Relaxed surfaces of InAuPd2 (P4/mmm)

Miller indices refer to the conventional cell with roughly a = 4.2 Å, c = 3.8 Å. A slab's termination, or an adsorbate's site, needn't be the most stable one. Unless it was free, the lattice is the bulk crystal's, which may come from another functional.

A (111) slab (4 Au, 4 In and 8 Pd atoms), relaxed in r2SCAN:
16
Lattice="5.6716 0 0 2.6479 5.0155 0 0 0 21.3488" pbc="T T F"
Au 4.119 2.483 7.134
In 8.304 5.006 7.093
Pd 6.963 2.512 7.268
Pd 5.472 4.985 7.268
Au 1.492 0.899 9.537
Pd 4.344 0.917 9.505
Pd 2.839 3.414 9.505
In 5.659 3.411 9.516
In 3.037 1.831 11.833
Pd 5.856 1.828 11.844
Pd 4.351 4.325 11.844
Au 7.203 4.343 11.812
Pd 3.223 0.257 14.08
Pd 1.732 2.73 14.08
Au 4.576 2.759 14.215
In 0.391 0.236 14.256

A (111) slab with H added as an adsorbate (12 Au, 1 H, 12 In and 24 Pd atoms), relaxed in r2SCAN with the first 24 atoms held:
49
Lattice="8.3195 5.0155 0 -0.3758 10.031 0 0 0 21.3488" pbc="T T F"
In 2.632 5.006 5.843
In 8.304 5.006 5.843
In 5.28 10.022 5.843
Au 4.119 2.483 5.884
Au 1.096 7.499 5.884
Au 6.767 7.499 5.884
Pd 1.292 2.512 6.018
Pd 5.472 4.985 6.018
Pd 3.94 7.527 6.018
Pd 2.448 10.001 6.018
Pd 8.12 10.001 6.018
Pd 6.588 12.543 6.018
Au 1.492 0.899 8.287
In -0.013 3.411 8.266
Pd 2.839 3.414 8.255
In 5.659 3.411 8.266
Pd 1.321 5.932 8.255
Au 4.14 5.915 8.287
Pd 6.992 5.932 8.255
Pd -0.184 8.429 8.255
In 2.635 8.427 8.266
Pd 5.487 8.429 8.255
Pd 3.969 10.948 8.255
Au 6.788 10.93 8.287
Pd 0.173 1.823 10.599
In 3.021 1.821 10.591
Au 1.531 4.325 10.576
Pd 4.344 4.316 10.601
Au 7.193 4.337 10.563
In 0.002 6.836 10.584
Pd 2.819 6.842 10.591
In 5.67 6.842 10.584
Pd 1.317 9.334 10.599
Pd 6.991 9.33 10.591
Au 4.163 9.367 10.576
Pd 5.469 11.859 10.601
Pd 0.193 5.259 12.828
Pd 5.861 5.265 12.832
Pd 4.365 7.748 12.828
Pd 7.016 12.757 12.832
Pd 1.731 2.714 12.894
Pd 2.832 10.296 12.895
In 0.365 0.221 13.014
Au 4.593 2.769 13.015
In 3.031 5.268 13.017
Au 1.539 7.768 12.963
Au 7.211 7.766 12.963
In 5.697 10.253 13.017
H 3.047 1.838 13.784

A (111) slab with H added as an adsorbate (12 Au, 1 H, 12 In and 24 Pd atoms), relaxed in r2SCAN with the first 24 atoms held:
49
Lattice="8.3195 5.0155 0 -0.3758 10.031 0 0 0 21.3488" pbc="T T F"
In 2.632 5.006 5.843
In 8.304 5.006 5.843
In 5.28 10.022 5.843
Au 4.119 2.483 5.884
Au 1.096 7.499 5.884
Au 6.767 7.499 5.884
Pd 1.292 2.512 6.018
Pd 5.472 4.985 6.018
Pd 3.94 7.527 6.018
Pd 2.448 10.001 6.018
Pd 8.12 10.001 6.018
Pd 6.588 12.543 6.018
Au 1.492 0.899 8.287
In -0.013 3.411 8.266
Pd 2.839 3.414 8.255
In 5.659 3.411 8.266
Pd 1.321 5.932 8.255
Au 4.14 5.915 8.287
Pd 6.992 5.932 8.255
Pd -0.184 8.429 8.255
In 2.635 8.427 8.266
Pd 5.487 8.429 8.255
Pd 3.969 10.948 8.255
Au 6.788 10.93 8.287
Pd 0.163 1.819 10.597
In 3.022 1.822 10.6
Au 1.523 4.331 10.564
Pd 4.342 4.318 10.606
Au 7.19 4.335 10.574
In 0.002 6.841 10.579
Pd 2.823 6.833 10.593
In 5.674 6.839 10.579
Pd 1.309 9.326 10.597
Pd 6.984 9.337 10.593
Au 4.165 9.356 10.564
Pd 5.47 11.855 10.606
Pd 1.708 2.727 12.84
Pd 0.168 5.276 12.818
Pd 4.368 7.716 12.818
Pd 2.833 10.268 12.84
Pd 5.869 5.281 12.904
Pd 7.035 12.755 12.904
In 0.404 0.244 13.027
Au 4.486 2.704 13.048
In 3.005 5.244 13.028
Au 1.543 7.76 12.967
Au 7.207 7.773 12.967
In 5.665 10.24 13.028
H 6.042 3.642 13.554

A (111) slab with S added as an adsorbate (12 Au, 12 In, 24 Pd and 1 S atoms), relaxed in r2SCAN with the first 24 atoms held:
49
Lattice="8.3195 5.0155 0 -0.3758 10.031 0 0 0 21.3488" pbc="T T F"
In 2.632 5.006 5.843
In 8.304 5.006 5.843
In 5.28 10.022 5.843
Au 4.119 2.483 5.884
Au 1.096 7.499 5.884
Au 6.767 7.499 5.884
Pd 1.292 2.512 6.018
Pd 5.472 4.985 6.018
Pd 3.94 7.527 6.018
Pd 2.448 10.001 6.018
Pd 8.12 10.001 6.018
Pd 6.588 12.543 6.018
Au 1.492 0.899 8.287
In -0.013 3.411 8.266
Pd 2.839 3.414 8.255
In 5.659 3.411 8.266
Pd 1.321 5.932 8.255
Au 4.14 5.915 8.287
Pd 6.992 5.932 8.255
Pd -0.184 8.429 8.255
In 2.635 8.427 8.266
Pd 5.487 8.429 8.255
Pd 3.969 10.948 8.255
Au 6.788 10.93 8.287
Pd 0.203 1.81 10.628
In 3.022 1.822 10.619
Au 1.548 4.333 10.572
Pd 4.342 4.326 10.579
Au 7.204 4.343 10.564
In 0.021 6.853 10.576
Pd 2.832 6.859 10.581
In 5.694 6.85 10.576
Pd 7.012 9.334 10.581
Pd 1.32 9.366 10.628
Au 4.178 9.377 10.572
Pd 5.477 11.851 10.579
Pd 0.232 5.298 12.822
Pd 5.873 5.296 12.825
Pd 4.417 7.763 12.822
Pd 7.049 12.753 12.825
Au 4.64 2.798 12.939
Pd 1.795 2.874 12.901
Au 1.583 7.795 12.949
Au 7.257 7.791 12.949
Pd 3.003 10.277 12.901
In 3.086 5.326 13.031
In 5.774 10.274 13.031
In 0.282 0.17 13.149
S 2.064 1.244 14.567

A (111) slab with S added as an adsorbate (12 Au, 12 In, 24 Pd and 1 S atoms), relaxed in r2SCAN with the first 24 atoms held:
49
Lattice="8.3195 5.0155 0 -0.3758 10.031 0 0 0 21.3488" pbc="T T F"
In 2.632 5.006 5.843
In 8.304 5.006 5.843
In 5.28 10.022 5.843
Au 4.119 2.483 5.884
Au 1.096 7.499 5.884
Au 6.767 7.499 5.884
Pd 1.292 2.512 6.018
Pd 5.472 4.985 6.018
Pd 3.94 7.527 6.018
Pd 2.448 10.001 6.018
Pd 8.12 10.001 6.018
Pd 6.588 12.543 6.018
Au 1.492 0.899 8.287
In -0.013 3.411 8.266
Pd 2.839 3.414 8.255
In 5.659 3.411 8.266
Pd 1.321 5.932 8.255
Au 4.14 5.915 8.287
Pd 6.992 5.932 8.255
Pd -0.184 8.429 8.255
In 2.635 8.427 8.266
Pd 5.487 8.429 8.255
Pd 3.969 10.948 8.255
Au 6.788 10.93 8.287
Au 1.527 4.351 10.549
Pd 0.181 1.817 10.599
Pd 4.361 4.304 10.572
Pd 2.825 6.843 10.618
In 5.691 6.821 10.577
In 0.01 6.855 10.615
Pd 1.32 9.327 10.622
Au 4.171 9.346 10.55
Pd 6.99 9.339 10.584
Pd 5.488 11.846 10.603
In 2.653 11.851 10.586
Au 6.854 14.345 10.6
Pd 1.734 2.775 12.828
Pd 0.203 5.253 12.833
Pd 5.87 5.255 12.821
Pd 4.427 7.742 12.816
Pd 2.869 10.284 12.818
Pd 6.914 12.658 12.898
Au 4.534 2.753 12.956
In 3.083 5.226 13.002
Au 1.682 7.695 13.023
Au 7.222 7.781 12.971
In 5.672 10.23 13.013
In 0.424 0.382 13.056
S 0.019 8.424 14.605

A (111) slab with S added as an adsorbate (12 Au, 12 In, 24 Pd and 1 S atoms), relaxed in r2SCAN with the first 24 atoms held:
49
Lattice="8.3195 5.0155 0 -0.3758 10.031 0 0 0 21.3488" pbc="T T F"
In 2.632 5.006 5.843
In 8.304 5.006 5.843
In 5.28 10.022 5.843
Au 4.119 2.483 5.884
Au 1.096 7.499 5.884
Au 6.767 7.499 5.884
Pd 1.292 2.512 6.018
Pd 5.472 4.985 6.018
Pd 3.94 7.527 6.018
Pd 2.448 10.001 6.018
Pd 8.12 10.001 6.018
Pd 6.588 12.543 6.018
Au 1.492 0.899 8.287
In -0.013 3.411 8.266
Pd 2.839 3.414 8.255
In 5.659 3.411 8.266
Pd 1.321 5.932 8.255
Au 4.14 5.915 8.287
Pd 6.992 5.932 8.255
Pd -0.184 8.429 8.255
In 2.635 8.427 8.266
Pd 5.487 8.429 8.255
Pd 3.969 10.948 8.255
Au 6.788 10.93 8.287
Au 1.527 4.355 10.543
Au 4.188 9.348 10.543
Pd 0.193 1.819 10.61
In 3.049 1.838 10.581
Pd 4.345 4.348 10.606
Au 7.201 4.341 10.62
Pd 2.821 6.848 10.589
In 5.698 6.822 10.587
In -0.002 6.869 10.587
Pd 6.997 9.329 10.589
Pd 1.323 9.352 10.61
Pd 5.498 11.844 10.606
Pd 1.754 2.8 12.821
Pd 0.189 5.273 12.815
Pd 4.376 7.736 12.815
Pd 2.919 10.275 12.822
Pd 5.788 5.249 12.931
Au 1.55 7.766 12.949
Au 7.215 7.776 12.949
Pd 6.969 12.699 12.931
Au 4.535 2.734 12.966
In 3.015 5.269 13.039
In 5.691 10.238 13.039
In 0.609 0.367 13.071
S 7.236 4.362 14.572
